Relaxed structures from a DFT study of interstitial H in amorphous InGaZnO4 (cooled at 270 K/ps)

They can include metastable forms and reference structures, such as a clean host or a free molecule. Learned potentials proposed many of the starting structures, and made any amorphous part.

A periodic cell (24 Ga, 1 H, 24 In, 96 O and 24 Zn atoms, charge +1), relaxed in r2SCAN:
169
Lattice="12.8664 0 0 0 12.8664 0 0 0 12.8664" pbc="T T T"
In 7.505 0.329 0.014
In 0.949 0.656 0.011
O 0.862 11.393 0.008
O 0.553 6.407 0.072
O 3.858 6.956 0.078
Zn 2.382 5.689 0.167
O 6.689 6.891 0.339
O 9.673 6.669 0.54
Zn 9.637 10.693 0.63
O 11.65 4.313 0.804
Ga 3.329 8.965 0.927
Zn 8.066 8.073 1.05
Zn 8.743 2.957 1.111
Zn 3.657 12.619 1.133
Zn 10.65 0.587 1.203
O 3.954 10.76 1.238
O 4.949 1.194 1.268
O 4.958 4.382 1.298
O 8.112 11.637 1.29
Ga 0.216 3.303 1.428
O 12.413 1.493 1.522
In 3.566 2.788 1.53
O 1.923 4.256 1.492
In 0.218 10.12 1.517
Ga 10.48 5.464 1.643
O 2.224 1.073 1.746
O 7.731 1.483 1.782
Zn 5.052 6.378 1.829
O 1.718 8.709 1.93
H 12.348 6.801 2.104
O 11.008 9.952 2.114
O 4.46 8.356 2.301
O 9.169 4.411 2.402
O 11.557 6.69 2.676
Zn 6.077 1.458 2.8
O 8.257 8.465 2.93
Zn 8.13 12.644 2.924
O 10.192 0.122 3.051
In 4.959 10.407 3.06
O 0.39 11.635 3.103
In 0.758 0.958 3.262
O 3.616 5.872 3.258
O 6.537 6.21 3.325
O 0.459 3.37 3.425
Ga 2.062 4.719 3.356
Ga 7.67 4.724 3.436
Zn 11.328 11.502 3.415
O 5.949 12.241 3.506
O 6.423 3.295 3.601
In 10.212 8.69 3.572
In 2.717 7.802 3.668
O 3.343 3.252 3.751
O 1.127 6.265 3.818
Zn 4.889 4.58 4.027
Ga 6.927 7.883 4.114
O 3.225 10.201 4.301
Zn 1.779 11.341 4.54
Ga 12.322 6.672 4.573
O 5.802 9.24 4.616
O 8.024 0.769 4.679
O 2.16 0.481 4.832
In 10.075 1.194 4.905
O 12.239 1.185 4.887
O 10.678 10.352 4.87
O 10.418 7.146 4.957
Zn 3.538 1.862 5.143
Ga 12.434 3.279 5.114
O 12.816 8.43 5.094
O 10.539 3.188 5.234
O 8.102 4.676 5.215
Zn 7.108 2.51 5.293
In 6.348 12.338 5.588
O 5.481 1.408 5.726
O 12.325 5.13 5.656
O 3.043 7.83 5.724
O 7.569 7.478 5.836
O 5.433 4.927 5.916
O 7.753 10.912 6.021
In 4.161 9.554 6.148
Ga 12.072 9.919 6.11
O 0.531 11.332 6.142
Zn 9.546 11.305 6.27
O 0.907 2.781 6.384
Ga 7.029 5.78 6.445
In 0.76 0.652 6.466
Ga 9.416 4.016 6.502
Zn 1.362 7.928 6.525
Ga 9.604 7.224 6.609
O 9.851 0.376 6.892
O 4.775 11.544 6.871
O 3.546 2.59 6.993
O 8.161 2.713 6.961
Ga 4.479 4.264 7.297
O 8.756 5.673 7.35
In 7.381 9.353 7.277
Ga 12.295 5.341 7.48
O 9.316 8.755 7.531
O 11.014 10.845 7.458
O 0.184 9.207 7.601
O 5.475 8.845 7.681
In 5.309 1.508 7.838
O 2.797 9.985 7.848
Ga 1.921 3.264 7.895
O 10.738 4.05 7.935
O 0.749 6.65 7.853
O 11.016 6.71 7.886
Ga 8.609 1.267 8.001
O 2.918 4.854 7.964
Ga 1.11 10.798 8.008
O 7.06 0.279 8.149
O 1.918 12.554 8.098
O 6.198 6.101 8.235
O 12.391 1.24 8.298
Zn 11.167 12.606 8.264
Ga 3.764 11.678 8.487
O 5.568 3.455 8.586
O 0.344 4.184 8.677
Ga 11.822 2.911 8.945
Ga 5.347 7.582 8.958
Zn 9.866 10.168 9.013
In 12.249 7.95 9.073
O 4.447 0.388 9.27
O 7.872 10.214 9.329
In 9.721 5.668 9.353
In 2.028 6.008 9.39
Ga 6.512 4.754 9.48
O 3.643 7.309 9.508
Zn 1.111 0.66 9.592
O 2.094 2.336 9.556
O 9.316 1.585 9.656
Zn 6.986 11.903 9.683
O 8.222 4.316 9.815
In 2.715 9.12 9.882
O 0.944 10.631 9.917
O 10.628 11.899 9.977
O 11.04 9.177 10.221
O 3.808 10.837 10.177
O 1.074 7.741 10.322
O 11.423 6.203 10.636
O 5.976 8.128 10.621
O 11.43 3.065 10.716
O 8.765 7.054 10.694
Zn 7.787 8.87 10.8
Zn 8.386 2.754 10.964
O 5.627 5.251 11.038
O 12.812 0.337 11.056
In 10.748 0.875 11.086
O 1.87 4.915 11.148
Ga 2.297 3.113 11.205
In 4.78 0.8 11.29
In 12.15 10.959 11.251
O 6.367 12.211 11.448
O 6.588 1.981 11.558
Zn 2.469 11.177 11.635
In 12.496 4.701 11.685
In 10.501 7.88 11.835
Ga 5.375 6.924 11.878
O 3.882 2.746 12.028
O 2.961 0.122 12.085
O 2.434 9.137 12.142
Zn 8.178 5.895 12.193
Ga 0.889 8.015 12.17
O 0.883 2.803 12.429
In 5.858 3.7 12.483
O 8.87 9.183 12.49
O 9.463 1.496 12.646
O 8 4.045 12.567
O 12.268 9.045 12.576
O 10.918 11.981 12.77

A periodic cell (24 Ga, 1 H, 24 In, 96 O and 24 Zn atoms, charge +1), relaxed in HSE06:
169
Lattice="12.8664 0 0 0 12.8664 0 0 0 12.8664" pbc="T T T"
In 7.522 0.325 0.002
In 0.957 0.655 0.014
O 0.868 11.396 0.012
Zn 2.381 5.68 0.149
O 0.566 6.412 0.051
O 3.876 6.912 0.068
O 6.701 6.889 0.327
O 9.691 6.655 0.528
Zn 9.645 10.678 0.621
O 11.666 4.317 0.799
Ga 3.3 9.017 0.956
Zn 8.734 2.957 1.096
Zn 8.085 8.052 1.052
Zn 3.652 12.637 1.145
Zn 10.652 0.563 1.203
O 4.923 1.218 1.308
O 4.961 4.356 1.291
O 3.96 10.778 1.269
O 8.136 11.649 1.265
Ga 0.22 3.293 1.421
O 12.413 1.49 1.516
In 3.553 2.794 1.537
O 1.92 4.251 1.493
In 0.201 10.133 1.51
Ga 10.486 5.455 1.639
O 2.204 1.087 1.749
O 7.733 1.475 1.76
Zn 5.035 6.369 1.813
O 1.702 8.749 1.96
H 12.347 6.783 2.122
O 11.019 9.933 2.136
O 4.42 8.358 2.299
O 9.163 4.414 2.391
O 11.557 6.666 2.684
Zn 6.095 1.497 2.787
O 8.271 8.451 2.936
Zn 8.12 12.638 2.916
O 10.19 0.118 3.063
In 4.957 10.406 3.076
O 0.384 11.644 3.097
In 0.742 0.959 3.259
O 3.61 5.866 3.251
O 6.541 6.207 3.32
O 0.455 3.366 3.424
Ga 2.057 4.715 3.351
Ga 7.678 4.729 3.445
Zn 11.327 11.497 3.424
O 5.984 12.213 3.506
O 6.435 3.305 3.617
In 10.209 8.695 3.592
In 2.715 7.781 3.655
O 3.339 3.262 3.755
O 1.127 6.262 3.821
Zn 4.889 4.587 4.034
Ga 6.934 7.875 4.114
O 3.258 10.263 4.332
Zn 1.772 11.354 4.538
Ga 12.319 6.669 4.575
O 5.802 9.224 4.6
O 8.024 0.778 4.678
O 2.136 0.496 4.831
In 10.068 1.202 4.902
O 12.232 1.186 4.885
O 10.672 10.35 4.88
O 10.416 7.154 4.961
Ga 12.436 3.276 5.114
O 12.794 8.422 5.116
Zn 3.517 1.871 5.153
O 10.543 3.183 5.242
O 8.114 4.69 5.219
Zn 7.104 2.499 5.305
In 6.334 12.334 5.576
O 5.477 1.392 5.747
O 12.325 5.13 5.657
O 3.025 7.868 5.694
O 7.569 7.474 5.834
O 5.435 4.931 5.925
In 4.167 9.559 6.147
Ga 12.063 9.923 6.125
O 7.732 10.933 6.065
O 0.519 11.332 6.148
Zn 9.536 11.308 6.266
O 0.907 2.769 6.383
Ga 7.033 5.783 6.445
In 0.745 0.649 6.46
Ga 9.42 4.019 6.503
Zn 1.353 7.934 6.521
Ga 9.599 7.225 6.61
O 9.837 0.379 6.883
O 4.787 11.536 6.885
O 3.551 2.6 6.997
O 8.17 2.719 6.96
Ga 4.484 4.264 7.303
In 7.382 9.358 7.29
O 8.761 5.678 7.351
Ga 12.294 5.349 7.478
O 9.303 8.753 7.524
O 11 10.846 7.462
O 0.177 9.215 7.613
O 5.485 8.827 7.664
In 5.307 1.506 7.848
O 2.795 9.985 7.847
Ga 1.921 3.268 7.89
O 10.737 4.059 7.936
O 0.751 6.653 7.858
O 11.018 6.716 7.893
Ga 8.609 1.278 8.002
O 2.927 4.849 7.98
Ga 1.113 10.797 8.009
O 1.904 12.551 8.09
O 7.06 0.313 8.197
O 6.195 6.094 8.235
O 12.378 1.24 8.29
Zn 11.139 12.611 8.267
Ga 3.756 11.681 8.482
O 5.583 3.451 8.574
O 0.342 4.183 8.65
Ga 11.827 2.918 8.934
Ga 5.341 7.575 8.948
Zn 9.876 10.157 9.019
In 12.256 7.949 9.073
O 4.428 0.396 9.267
In 9.726 5.672 9.348
O 7.879 10.205 9.339
In 2.031 6.015 9.385
O 2.077 2.341 9.549
Ga 6.521 4.749 9.473
O 3.631 7.324 9.483
Zn 1.093 0.67 9.579
O 9.341 1.593 9.648
Zn 7 11.895 9.694
O 8.23 4.326 9.815
In 2.713 9.124 9.878
O 0.947 10.638 9.924
O 10.641 11.908 9.993
O 11.053 9.165 10.221
O 3.799 10.833 10.166
O 1.081 7.752 10.315
O 11.422 6.194 10.637
O 5.975 8.103 10.61
O 11.461 3.063 10.709
O 8.781 7.046 10.689
Zn 7.785 8.85 10.803
Zn 8.376 2.749 10.952
O 5.642 5.238 11.033
O 12.817 0.343 11.067
In 10.765 0.887 11.08
O 1.849 4.905 11.123
Ga 2.292 3.109 11.196
In 4.779 0.798 11.28
In 12.155 10.966 11.253
O 6.365 12.227 11.452
O 6.58 1.975 11.567
Zn 2.463 11.182 11.623
In 12.497 4.704 11.682
In 10.506 7.872 11.825
Ga 5.383 6.908 11.876
O 3.881 2.741 12.007
O 2.976 0.118 12.097
Zn 8.184 5.885 12.191
Ga 0.889 8.023 12.161
O 2.443 9.128 12.155
O 0.896 2.796 12.432
In 5.846 3.691 12.473
O 8.885 9.163 12.489
O 9.473 1.474 12.632
O 7.985 4.034 12.557
O 12.271 9.047 12.57
O 10.941 11.956 12.781

A periodic cell (24 Ga, 24 In, 96 O and 24 Zn atoms), relaxed in r2SCAN:
168
Lattice="12.8664 0 0 0 12.8664 0 0 0 12.8664" pbc="T T T"
Zn 2.42 5.656 0.135
O 3.889 6.944 0.08
O 6.706 6.876 0.358
O 9.7 6.672 0.556
Zn 9.67 10.684 0.608
O 11.666 4.325 0.838
Ga 3.358 8.891 0.9
Zn 8.818 2.987 1.104
Zn 8.101 8.063 1.059
Zn 10.667 0.583 1.169
O 3.955 10.733 1.168
O 8.15 11.656 1.25
Zn 3.7 12.616 1.165
O 4.979 1.197 1.28
O 4.986 4.363 1.29
Ga 0.228 3.301 1.427
O 12.435 1.479 1.492
In 3.58 2.777 1.518
O 1.95 4.235 1.482
In 0.229 10.063 1.504
O 2.247 1.052 1.744
Ga 10.588 5.562 1.734
O 7.775 1.507 1.758
Zn 5.101 6.37 1.837
O 1.759 8.683 1.906
O 11.014 9.956 2.062
O 4.494 8.348 2.291
O 9.203 4.44 2.372
Zn 6.129 1.509 2.777
O 11.348 6.778 2.862
O 8.268 8.466 2.936
Zn 8.145 12.641 2.891
O 10.209 0.125 3.018
In 4.96 10.378 3.024
O 0.397 11.62 3.068
In 0.759 0.942 3.243
O 3.65 5.864 3.231
Ga 2.097 4.7 3.345
O 6.565 6.207 3.35
O 0.482 3.337 3.413
Ga 7.732 4.737 3.432
Zn 11.321 11.475 3.361
In 10.272 8.571 3.498
O 5.964 12.204 3.463
O 6.475 3.306 3.611
O 3.383 3.246 3.74
In 2.693 7.775 3.653
O 1.171 6.205 3.868
Zn 4.929 4.592 4.02
Ga 6.958 7.894 4.138
O 3.237 10.207 4.279
Ga 12.316 6.679 4.485
Zn 1.769 11.321 4.508
O 5.815 9.249 4.609
O 8.032 0.739 4.653
O 2.171 0.469 4.812
O 10.686 10.328 4.802
In 10.089 1.176 4.883
O 12.248 1.173 4.868
O 0.08 8.453 4.95
Zn 3.55 1.848 5.124
Ga 12.437 3.294 5.094
O 10.544 3.167 5.215
O 8.159 4.725 5.212
O 10.523 7.381 5.21
Zn 7.123 2.485 5.285
In 6.349 12.301 5.543
O 12.284 5.138 5.629
O 5.494 1.379 5.7
O 3.087 7.808 5.697
O 5.474 4.894 5.914
O 7.563 7.498 5.874
Ga 12.083 9.852 6.001
In 4.173 9.544 6.124
O 7.758 10.898 6.051
O 0.508 11.329 6.101
Zn 9.568 11.261 6.203
In 0.767 0.651 6.438
O 0.92 2.78 6.356
Ga 7.048 5.785 6.449
Zn 1.376 7.864 6.449
Ga 9.435 4.02 6.489
Ga 9.579 7.249 6.725
O 9.863 0.338 6.861
O 8.189 2.692 6.925
O 4.795 11.535 6.864
O 3.566 2.579 6.974
Ga 4.505 4.256 7.298
O 8.748 5.654 7.387
In 7.355 9.389 7.352
O 10.996 10.752 7.411
Ga 12.285 5.34 7.456
O 0.193 9.158 7.491
O 5.451 8.843 7.695
In 5.317 1.484 7.814
O 0.753 6.634 7.811
O 9.2 8.659 7.786
O 2.798 9.991 7.808
Ga 1.933 3.258 7.87
O 10.75 4.026 7.914
O 2.937 4.844 7.945
Ga 1.092 10.773 7.916
Ga 8.636 1.249 7.976
O 11.017 6.682 7.968
O 1.925 12.537 8.058
O 7.074 0.292 8.155
O 6.161 6.078 8.235
Zn 11.191 12.534 8.198
O 12.393 1.207 8.268
Ga 3.749 11.663 8.471
O 5.58 3.428 8.586
O 0.355 4.17 8.644
Ga 11.839 2.89 8.918
Ga 5.32 7.568 8.961
In 12.255 7.999 9.028
Zn 9.852 10.167 9.04
O 4.47 0.359 9.257
In 9.724 5.652 9.395
In 2.017 5.998 9.361
O 7.844 10.264 9.386
O 2.108 2.31 9.527
Ga 6.52 4.737 9.477
O 3.608 7.328 9.488
Zn 1.124 0.63 9.555
O 9.343 1.565 9.632
Zn 6.962 11.943 9.699
O 8.227 4.28 9.794
In 2.65 9.136 9.845
O 0.87 10.551 9.793
O 10.67 11.878 9.934
O 11.043 9.162 10.233
O 3.768 10.829 10.173
O 1.046 7.718 10.289
O 5.98 8.109 10.616
O 11.466 3.026 10.696
O 11.399 6.155 10.689
O 8.752 7.032 10.724
Zn 7.799 8.854 10.796
O 12.854 0.304 11.034
Zn 8.421 2.734 10.954
O 5.63 5.235 11.033
In 10.782 0.845 11.053
O 1.923 4.887 11.107
Ga 2.312 3.091 11.176
In 12.196 10.937 11.226
In 4.787 0.808 11.274
O 6.607 1.976 11.532
O 6.348 12.214 11.472
In 12.506 4.678 11.701
In 10.517 7.857 11.843
Zn 2.633 11.113 11.794
Ga 5.411 6.905 11.881
O 3.899 2.731 12.012
O 3.001 0.11 12.109
Ga 0.892 7.972 12.143
O 2.45 9.086 12.115
Zn 8.229 5.88 12.249
O 0.907 2.785 12.415
In 5.887 3.687 12.475
O 8.881 9.177 12.486
O 9.489 1.503 12.607
O 8.017 4.027 12.551
O 12.298 9.024 12.556
O 10.939 11.989 12.718
In 7.528 0.351 12.862
In 0.978 0.627 12.863
O 0.608 6.348 12.862
O 0.9 11.354 12.859

A periodic cell (24 Ga, 1 H, 24 In, 96 O and 24 Zn atoms, charge -1), relaxed in r2SCAN:
169
Lattice="12.8664 0 0 0 12.8664 0 0 0 12.8664" pbc="T T T"
In 1.007 0.533 0.021
O 0.617 6.3 0.039
Zn 2.414 5.612 0.14
O 3.927 6.827 0.135
O 6.703 6.835 0.43
O 9.714 6.667 0.693
Zn 9.656 10.671 0.659
O 11.723 4.31 0.875
Ga 3.339 8.821 0.916
Zn 8.957 2.962 1.07
Zn 8.059 8.091 1.136
O 3.912 10.683 1.123
Zn 10.652 0.541 1.16
O 5.066 1.191 1.228
O 8.16 11.71 1.226
Zn 3.827 12.588 1.227
O 5.172 4.093 1.348
In 3.541 2.679 1.44
Ga 0.25 3.241 1.45
O 12.464 1.419 1.496
O 1.998 4.172 1.472
In 0.212 9.996 1.538
O 7.793 1.55 1.705
O 2.289 0.958 1.779
Ga 10.624 5.518 1.835
Zn 5.178 6.349 1.869
O 1.752 8.604 1.913
O 10.986 9.863 2.073
Zn 6.196 2.384 2.287
O 4.496 8.325 2.29
O 9.355 4.277 2.403
Zn 7.901 12.687 2.874
O 10.184 0.12 2.984
O 11.384 6.75 2.988
O 8.142 8.701 2.963
In 4.919 10.283 3.056
O 0.372 11.566 3.064
O 3.721 5.821 3.169
In 0.77 0.873 3.258
Ga 2.221 4.604 3.337
Zn 11.273 11.452 3.315
O 0.521 3.301 3.418
O 6.505 6.272 3.438
Ga 8.053 5.077 3.548
In 10.157 8.479 3.517
O 5.998 11.972 3.475
H 9.012 6.439 3.569
O 3.487 3.198 3.72
O 6.678 3.549 3.67
In 2.73 7.732 3.679
O 1.296 6.094 3.861
Zn 5.072 4.687 4.059
Ga 6.954 7.929 4.201
O 3.16 10.122 4.29
Ga 12.508 6.638 4.451
Zn 1.669 11.219 4.57
O 8.024 0.686 4.663
O 5.734 9.188 4.7
O 10.633 10.356 4.744
O 2.176 0.423 4.829
In 10.078 1.16 4.83
O 12.244 1.177 4.843
O 0.209 8.388 4.86
Zn 3.587 1.796 5.105
Ga 12.429 3.276 5.088
Zn 7.161 2.451 5.199
O 10.545 3.144 5.251
O 8.157 4.705 5.355
O 10.647 7.862 5.531
In 6.307 12.253 5.516
O 12.256 5.165 5.63
O 5.522 1.358 5.708
O 3.126 7.723 5.726
O 7.62 7.518 5.929
O 5.455 4.972 5.977
Ga 11.815 9.505 5.964
O 7.711 10.88 6.145
Zn 9.532 11.26 6.125
O 0.397 11.352 6.119
In 4.15 9.504 6.161
In 0.743 0.623 6.429
O 0.902 2.761 6.359
Ga 7.064 5.806 6.519
Zn 1.415 7.838 6.465
Ga 9.426 3.978 6.559
O 9.893 0.279 6.823
O 8.194 2.618 6.922
Ga 9.539 7.289 6.852
O 4.737 11.519 6.868
O 3.568 2.555 6.965
Ga 4.492 4.222 7.295
O 0.121 9.082 7.378
O 10.838 10.571 7.412
Ga 12.272 5.346 7.481
O 8.769 5.662 7.472
In 7.329 9.405 7.472
In 5.361 1.468 7.811
O 0.765 6.618 7.822
O 5.414 8.861 7.777
O 2.725 9.937 7.785
Ga 1.008 10.717 7.814
Ga 1.924 3.229 7.866
O 10.764 4.019 7.926
Ga 8.675 1.186 7.959
O 2.939 4.8 7.989
O 11.035 6.69 8.057
O 9.024 8.478 8.115
Zn 11.191 12.397 8.136
O 1.898 12.478 8.076
O 7.097 0.28 8.219
O 12.366 1.144 8.268
O 6.195 6.116 8.294
Ga 3.679 11.661 8.463
O 5.59 3.424 8.584
O 0.348 4.141 8.643
Ga 11.823 2.848 8.91
Ga 5.292 7.566 9.021
In 12.266 8.08 9.049
Zn 9.798 10.126 9.11
O 4.476 0.336 9.241
In 1.997 5.965 9.375
Zn 1.095 0.592 9.541
O 2.094 2.263 9.516
Ga 6.545 4.728 9.468
In 9.695 5.706 9.464
O 3.57 7.322 9.514
O 7.803 10.289 9.491
O 9.44 1.571 9.579
O 0.706 10.362 9.668
Zn 6.912 11.957 9.747
O 8.243 4.257 9.796
In 2.572 9.127 9.837
O 10.699 11.836 9.915
O 3.659 10.83 10.174
O 1.007 7.652 10.322
O 10.998 9.122 10.311
O 11.534 2.963 10.71
O 5.954 8.11 10.68
O 11.336 6.1 10.806
Zn 7.798 8.829 10.844
Zn 8.481 2.7 10.924
O 8.715 7.001 10.852
O 0.023 0.217 11.048
In 10.823 0.792 11.028
O 5.629 5.231 11.02
O 1.885 4.84 11.119
Ga 2.281 3.043 11.162
In 12.204 10.88 11.243
In 4.764 0.795 11.258
O 6.63 1.946 11.434
O 6.278 12.187 11.518
In 12.498 4.636 11.729
Ga 5.435 6.874 11.919
In 10.505 7.825 11.933
O 3.899 2.73 11.975
Zn 2.778 11.037 11.962
O 2.476 8.989 12.115
O 3.038 0.076 12.169
Ga 0.891 7.915 12.173
O 0.95 2.694 12.447
In 5.912 3.654 12.37
Zn 8.27 5.843 12.382
O 8.041 3.984 12.549
O 9.513 1.475 12.552
O 12.307 8.968 12.591
O 8.861 9.153 12.551
O 10.957 11.936 12.724
In 7.499 0.361 12.846
O 0.931 11.259 12.865

A periodic cell (24 Ga, 1 H, 24 In, 96 O and 24 Zn atoms, charge -1), relaxed in HSE06:
169
Lattice="12.8664 0 0 0 12.8664 0 0 0 12.8664" pbc="T T T"
In 1.006 0.542 0.017
O 0.633 6.314 0.014
Zn 2.418 5.609 0.123
O 3.946 6.792 0.128
O 6.713 6.84 0.422
O 9.731 6.659 0.678
Zn 9.667 10.661 0.657
O 11.746 4.329 0.874
Ga 3.307 8.887 0.943
Zn 8.943 2.959 1.059
Zn 8.087 8.068 1.145
Zn 10.658 0.519 1.156
O 5.046 1.19 1.238
O 3.928 10.696 1.173
O 8.189 11.727 1.218
Zn 3.806 12.593 1.22
O 5.183 4.053 1.342
In 3.54 2.67 1.429
Ga 0.257 3.24 1.441
O 12.469 1.423 1.488
O 2.01 4.161 1.46
In 0.204 10.017 1.526
O 7.784 1.545 1.695
O 2.271 0.97 1.767
Ga 10.618 5.513 1.837
Zn 5.174 6.372 1.861
O 1.737 8.646 1.947
O 11.005 9.86 2.089
Zn 6.197 2.401 2.272
O 4.456 8.329 2.292
O 9.358 4.266 2.395
Zn 7.898 12.682 2.875
O 10.21 0.125 2.995
O 11.364 6.739 3.006
O 8.168 8.679 2.977
In 4.911 10.28 3.084
O 0.383 11.579 3.059
O 3.733 5.809 3.165
In 0.766 0.879 3.251
Ga 2.236 4.591 3.317
Zn 11.293 11.451 3.336
O 0.528 3.302 3.409
O 6.508 6.267 3.429
Ga 8.057 5.063 3.549
H 9.009 6.425 3.538
In 10.175 8.488 3.53
O 6.018 11.942 3.499
O 3.492 3.193 3.71
O 6.693 3.54 3.683
In 2.753 7.706 3.663
O 1.313 6.09 3.82
Zn 5.088 4.686 4.057
Ga 6.968 7.913 4.207
O 3.182 10.168 4.326
Ga 12.533 6.603 4.421
Zn 1.672 11.247 4.581
O 8.041 0.672 4.667
O 5.726 9.156 4.687
O 2.168 0.446 4.819
In 10.087 1.168 4.826
O 12.253 1.189 4.838
O 10.638 10.36 4.754
O 0.142 8.343 4.903
Zn 3.585 1.808 5.112
Ga 12.441 3.264 5.082
Zn 7.162 2.421 5.202
O 10.555 3.14 5.249
O 8.175 4.721 5.359
In 6.299 12.243 5.524
O 12.281 5.157 5.619
O 10.56 7.899 5.556
O 5.524 1.335 5.735
O 3.095 7.748 5.7
O 7.605 7.5 5.937
O 5.455 4.961 5.981
Ga 11.741 9.453 6.004
Zn 9.513 11.267 6.109
O 0.407 11.395 6.149
In 4.153 9.495 6.161
O 7.691 10.887 6.183
In 0.751 0.632 6.427
O 0.913 2.754 6.359
Ga 7.058 5.791 6.517
Zn 1.388 7.858 6.46
Ga 9.431 3.976 6.553
O 9.89 0.282 6.814
O 8.208 2.617 6.913
Ga 9.477 7.29 6.868
O 4.749 11.498 6.887
O 3.58 2.565 6.972
Ga 4.501 4.224 7.309
O 0.092 9.104 7.398
O 10.793 10.56 7.414
Ga 12.265 5.353 7.468
O 8.755 5.651 7.487
In 7.315 9.435 7.519
In 5.362 1.468 7.827
O 0.754 6.627 7.827
O 5.418 8.837 7.766
O 2.714 9.925 7.776
Ga 1.012 10.727 7.817
Ga 1.929 3.235 7.863
O 10.772 4.022 7.911
Ga 8.68 1.192 7.955
O 2.948 4.801 8.001
O 11.023 6.691 8.05
O 8.976 8.461 8.149
Zn 11.178 12.395 8.126
O 1.917 12.484 8.082
O 7.102 0.306 8.246
O 12.365 1.148 8.26
O 6.172 6.093 8.292
Ga 3.677 11.667 8.461
O 5.606 3.417 8.579
O 0.35 4.149 8.614
Ga 11.837 2.858 8.897
Ga 5.284 7.549 9.014
In 12.26 8.059 9.046
Zn 9.799 10.119 9.122
O 4.487 0.335 9.253
In 1.993 5.972 9.365
Zn 1.085 0.6 9.533
O 2.082 2.274 9.51
Ga 6.555 4.722 9.467
In 9.696 5.713 9.461
O 3.559 7.328 9.502
O 7.805 10.3 9.514
O 9.445 1.568 9.577
O 0.73 10.4 9.681
O 8.253 4.269 9.808
In 2.569 9.127 9.816
Zn 6.917 11.971 9.765
O 10.715 11.845 9.916
O 3.66 10.814 10.156
O 1.012 7.673 10.309
O 11.015 9.116 10.304
O 11.553 2.973 10.695
O 5.956 8.084 10.667
O 11.339 6.101 10.799
Zn 8.474 2.696 10.919
O 8.733 6.997 10.853
Zn 7.794 8.816 10.852
In 10.831 0.803 11.017
O 5.647 5.22 11.02
O 0.02 0.234 11.054
O 1.862 4.838 11.094
Ga 2.274 3.048 11.154
In 12.205 10.891 11.233
In 4.765 0.799 11.267
O 6.623 1.946 11.444
O 6.278 12.208 11.535
In 12.494 4.646 11.728
Ga 5.44 6.862 11.919
In 10.51 7.824 11.923
Zn 2.74 11.05 11.907
O 3.893 2.73 11.959
O 2.481 8.994 12.128
O 3.038 0.074 12.162
Ga 0.892 7.931 12.158
O 0.955 2.697 12.444
In 5.907 3.65 12.363
Zn 8.274 5.839 12.38
O 9.52 1.458 12.542
O 8.029 3.981 12.545
O 12.309 8.975 12.583
O 8.876 9.139 12.554
O 10.97 11.92 12.72
In 7.509 0.361 12.849
O 0.929 11.27 12.859
